Relaxed structures from a DFT study of a single Ir adatom at a B step (with a triangular microfacet), with Mn in every second site of its edge, of Ir(111)

They can include metastable forms and reference structures, such as a clean host or a free molecule. Learned potentials proposed many of the starting structures, and made any amorphous part.

A clean slab (Ir94Mn2, net moment 6.8 μB), relaxed in r2SCAN+rVV10 with the first 48 atoms held:
96
Lattice="10.8442 0 0 0 12.7159 0 0 0 24.9" pbc="T T F"
Ir 0 4.624 2
Ir 2.711 4.624 2
Ir 5.422 4.624 2
Ir 8.133 4.624 2
Ir 1.356 6.936 2.409
Ir 4.067 6.936 2.409
Ir 6.778 6.936 2.409
Ir 9.489 6.936 2.409
Ir 0 9.248 2.817
Ir 2.711 9.248 2.817
Ir 5.422 9.248 2.817
Ir 8.133 9.248 2.817
Ir 1.356 11.56 3.226
Ir 4.067 11.56 3.226
Ir 6.778 11.56 3.226
Ir 9.489 11.56 3.226
Ir 0 1.156 3.635
Ir 2.711 1.156 3.635
Ir 5.422 1.156 3.635
Ir 8.133 1.156 3.635
Ir 1.356 3.468 4.043
Ir 4.067 3.468 4.043
Ir 6.778 3.468 4.043
Ir 9.489 3.468 4.043
Ir 0 5.78 4.452
Ir 2.711 5.78 4.452
Ir 5.422 5.78 4.452
Ir 8.133 5.78 4.452
Ir 1.356 8.092 4.861
Ir 4.067 8.092 4.861
Ir 6.778 8.092 4.861
Ir 9.489 8.092 4.861
Ir 0 10.404 5.27
Ir 2.711 10.404 5.27
Ir 5.422 10.404 5.27
Ir 8.133 10.404 5.27
Ir 1.356 0 5.678
Ir 4.067 0 5.678
Ir 6.778 0 5.678
Ir 9.489 0 5.678
Ir 0 2.312 6.087
Ir 2.711 2.312 6.087
Ir 5.422 2.312 6.087
Ir 8.133 2.312 6.087
Ir 1.356 4.624 6.496
Ir 4.067 4.624 6.496
Ir 6.778 4.624 6.496
Ir 9.489 4.624 6.496
Ir 2.712 6.93 6.878
Ir 5.421 6.93 6.878
Ir 8.135 6.93 6.878
Ir 10.843 6.93 6.878
Ir 1.356 9.239 7.29
Ir 4.067 9.235 7.298
Ir 6.778 9.239 7.29
Ir 9.489 9.235 7.298
Ir 2.713 11.554 7.688
Ir 5.42 11.554 7.688
Ir 8.135 11.554 7.688
Ir 10.842 11.554 7.688
Ir 1.356 1.135 8.105
Ir 4.067 1.146 8.118
Ir 6.778 1.135 8.105
Ir 9.489 1.146 8.118
Ir 2.714 3.441 8.498
Ir 5.419 3.441 8.498
Ir 8.136 3.441 8.498
Ir 10.841 3.441 8.498
Ir 1.356 5.778 8.917
Ir 4.067 5.784 8.931
Ir 6.778 5.778 8.917
Ir 9.489 5.784 8.931
Ir 0.003 8.132 9.396
Ir 2.709 8.132 9.396
Ir 5.425 8.132 9.396
Ir 8.131 8.132 9.396
Ir 1.356 10.445 9.711
Ir 4.067 10.411 9.7
Ir 6.778 10.445 9.711
Ir 9.489 10.411 9.7
Ir 0.002 0 10.11
Ir 2.71 0 10.11
Ir 5.424 0 10.11
Ir 8.132 0 10.11
Ir 1.356 2.293 10.508
Ir 4.067 2.322 10.513
Ir 6.778 2.293 10.508
Ir 9.489 2.322 10.513
Ir 0.019 4.571 10.9
Ir 2.692 4.571 10.9
Ir 5.442 4.571 10.9
Ir 8.114 4.571 10.9
Ir 1.356 6.811 11.242
Ir 6.778 6.811 11.242
Mn 4.067 6.88 11.389
Mn 9.489 6.88 11.389

A clean slab (Ir94Mn2, net moment 6.4 μB), relaxed in PBEsol with the first 48 atoms held:
96
Lattice="10.834 0 0 0 12.704 0 0 0 24.8766" pbc="T T F"
Ir 0 4.62 1.998
Ir 2.708 4.62 1.998
Ir 5.417 4.62 1.998
Ir 8.125 4.62 1.998
Ir 1.354 6.929 2.406
Ir 4.063 6.929 2.406
Ir 6.771 6.929 2.406
Ir 9.48 6.929 2.406
Ir 0 9.239 2.815
Ir 2.708 9.239 2.815
Ir 5.417 9.239 2.815
Ir 8.125 9.239 2.815
Ir 1.354 11.549 3.223
Ir 4.063 11.549 3.223
Ir 6.771 11.549 3.223
Ir 9.48 11.549 3.223
Ir 0 1.155 3.631
Ir 2.708 1.155 3.631
Ir 5.417 1.155 3.631
Ir 8.125 1.155 3.631
Ir 1.354 3.465 4.04
Ir 4.063 3.465 4.04
Ir 6.771 3.465 4.04
Ir 9.48 3.465 4.04
Ir 0 5.775 4.448
Ir 2.708 5.775 4.448
Ir 5.417 5.775 4.448
Ir 8.125 5.775 4.448
Ir 1.354 8.084 4.856
Ir 4.063 8.084 4.856
Ir 6.771 8.084 4.856
Ir 9.48 8.084 4.856
Ir 0 10.394 5.265
Ir 2.708 10.394 5.265
Ir 5.417 10.394 5.265
Ir 8.125 10.394 5.265
Ir 1.354 0 5.673
Ir 4.063 0 5.673
Ir 6.771 0 5.673
Ir 9.48 0 5.673
Ir 0 2.31 6.081
Ir 2.708 2.31 6.081
Ir 5.417 2.31 6.081
Ir 8.125 2.31 6.081
Ir 1.354 4.62 6.49
Ir 4.063 4.62 6.49
Ir 6.771 4.62 6.49
Ir 9.48 4.62 6.49
Ir -0.001 6.925 6.871
Ir 2.709 6.925 6.871
Ir 5.416 6.925 6.871
Ir 8.126 6.925 6.871
Ir 1.354 9.232 7.283
Ir 4.063 9.227 7.294
Ir 6.771 9.232 7.283
Ir 9.48 9.227 7.294
Ir 2.71 11.544 7.681
Ir 5.415 11.544 7.681
Ir 8.127 11.544 7.681
Ir 10.832 11.544 7.681
Ir 1.354 1.137 8.098
Ir 4.063 1.146 8.108
Ir 6.771 1.137 8.098
Ir 9.48 1.146 8.108
Ir 2.711 3.438 8.49
Ir 5.415 3.438 8.49
Ir 8.128 3.438 8.49
Ir 10.832 3.438 8.49
Ir 1.354 5.768 8.898
Ir 4.063 5.779 8.923
Ir 6.771 5.768 8.898
Ir 9.48 5.779 8.923
Ir -0.001 8.123 9.399
Ir 2.71 8.123 9.399
Ir 5.416 8.123 9.399
Ir 8.127 8.123 9.399
Ir 1.354 10.431 9.697
Ir 4.063 10.408 9.692
Ir 6.771 10.431 9.697
Ir 9.48 10.408 9.692
Ir 0.002 0.001 10.098
Ir 2.707 0.001 10.098
Ir 5.419 0.001 10.098
Ir 8.124 0.001 10.098
Ir 1.354 2.289 10.497
Ir 4.063 2.32 10.502
Ir 6.771 2.289 10.497
Ir 9.48 2.32 10.502
Ir 0.014 4.577 10.888
Ir 2.695 4.577 10.888
Ir 5.431 4.577 10.888
Ir 8.112 4.577 10.888
Ir 1.354 6.795 11.225
Ir 6.771 6.795 11.225
Mn 4.063 6.829 11.273
Mn 9.48 6.829 11.273

A clean slab (Ir94Mn2, net moment 6.7 μB), relaxed in RPBE with the first 48 atoms held:
96
Lattice="10.9924 0 0 0 12.8898 0 0 0 25.2404" pbc="T T F"
Ir 0 4.687 2.027
Ir 2.748 4.687 2.027
Ir 5.496 4.687 2.027
Ir 8.244 4.687 2.027
Ir 1.374 7.031 2.442
Ir 4.122 7.031 2.442
Ir 6.87 7.031 2.442
Ir 9.618 7.031 2.442
Ir 0 9.374 2.856
Ir 2.748 9.374 2.856
Ir 5.496 9.374 2.856
Ir 8.244 9.374 2.856
Ir 1.374 11.718 3.27
Ir 4.122 11.718 3.27
Ir 6.87 11.718 3.27
Ir 9.618 11.718 3.27
Ir 0 1.172 3.685
Ir 2.748 1.172 3.685
Ir 5.496 1.172 3.685
Ir 8.244 1.172 3.685
Ir 1.374 3.515 4.099
Ir 4.122 3.515 4.099
Ir 6.87 3.515 4.099
Ir 9.618 3.515 4.099
Ir 0 5.859 4.513
Ir 2.748 5.859 4.513
Ir 5.496 5.859 4.513
Ir 8.244 5.859 4.513
Ir 1.374 8.203 4.927
Ir 4.122 8.203 4.927
Ir 6.87 8.203 4.927
Ir 9.618 8.203 4.927
Ir 0 10.546 5.342
Ir 2.748 10.546 5.342
Ir 5.496 10.546 5.342
Ir 8.244 10.546 5.342
Ir 1.374 0 5.756
Ir 4.122 0 5.756
Ir 6.87 0 5.756
Ir 9.618 0 5.756
Ir 0 2.344 6.17
Ir 2.748 2.344 6.17
Ir 5.496 2.344 6.17
Ir 8.244 2.344 6.17
Ir 1.374 4.687 6.585
Ir 4.122 4.687 6.585
Ir 6.87 4.687 6.585
Ir 9.618 4.687 6.585
Ir -0.001 7.025 6.969
Ir 2.749 7.025 6.969
Ir 5.495 7.025 6.969
Ir 8.245 7.025 6.969
Ir 1.374 9.366 7.386
Ir 4.122 9.359 7.397
Ir 6.87 9.366 7.386
Ir 9.618 9.359 7.397
Ir 2.75 11.713 7.788
Ir 5.494 11.713 7.788
Ir 8.246 11.713 7.788
Ir 10.99 11.713 7.788
Ir 1.374 1.152 8.213
Ir 4.122 1.163 8.225
Ir 6.87 1.152 8.213
Ir 9.618 1.163 8.225
Ir 2.751 3.488 8.61
Ir 5.493 3.488 8.61
Ir 8.247 3.488 8.61
Ir 10.99 3.488 8.61
Ir 1.374 5.857 9.032
Ir 6.87 5.857 9.032
Ir 4.122 5.864 9.051
Ir 9.618 5.864 9.051
Ir 0.001 8.245 9.533
Ir 2.747 8.245 9.533
Ir 5.497 8.245 9.533
Ir 8.243 8.245 9.533
Ir 1.374 10.588 9.837
Ir 4.122 10.558 9.828
Ir 6.87 10.588 9.837
Ir 9.618 10.558 9.828
Ir 0.002 0 10.244
Ir 2.746 0 10.244
Ir 5.498 0 10.244
Ir 8.243 0 10.244
Ir 1.374 2.32 10.649
Ir 6.87 2.32 10.649
Ir 4.122 2.356 10.654
Ir 9.618 2.356 10.654
Ir 0.018 4.634 11.047
Ir 2.73 4.634 11.047
Ir 5.515 4.634 11.047
Ir 8.226 4.634 11.047
Ir 1.374 6.894 11.394
Ir 6.87 6.894 11.394
Mn 4.122 6.945 11.489
Mn 9.618 6.945 11.489
